Relaxed structures from a DFT study of the gas-phase ligand exchange ZnCl2 + AlI3 → ZnClI + AlClI2

They can include metastable forms and fragments. Learned potentials proposed many of the starting structures.

A free molecule (1 Cl, 1 I and 1 Zn atoms, singlet), relaxed in ωB97X-D3(BJ):
3
pbc="F F F"
Zn 0.072 0.033 0.059
Cl 1.594 0.735 1.311
I -1.667 -0.768 -1.37

The products' complex (1 Al, 2 Cl, 3 I and 1 Zn atoms, singlet), relaxed in ωB97X-D3(BJ):
7
pbc="F F F"
Zn -0.232 -1.388 0.428
Cl 0.631 0.594 1.671
Cl 1.214 -0.443 -1.369
Al 0.191 1.209 -0.376
I -0.207 -3.676 1.217
I 0.569 3.492 -1.083
I -2.166 0.212 -0.489

An intermediate (1 Al, 2 Cl, 3 I and 1 Zn atoms, singlet), relaxed in ωB97X-D3(BJ):
7
pbc="F F F"
Zn -1.229 -0.581 -0.665
Cl -2.776 -1.337 -1.907
Cl 0.921 0.343 -1.61
Al 1.025 0.485 0.559
I 2.987 1.416 1.633
I -1.251 1.59 0.917
I 0.324 -1.917 1.074
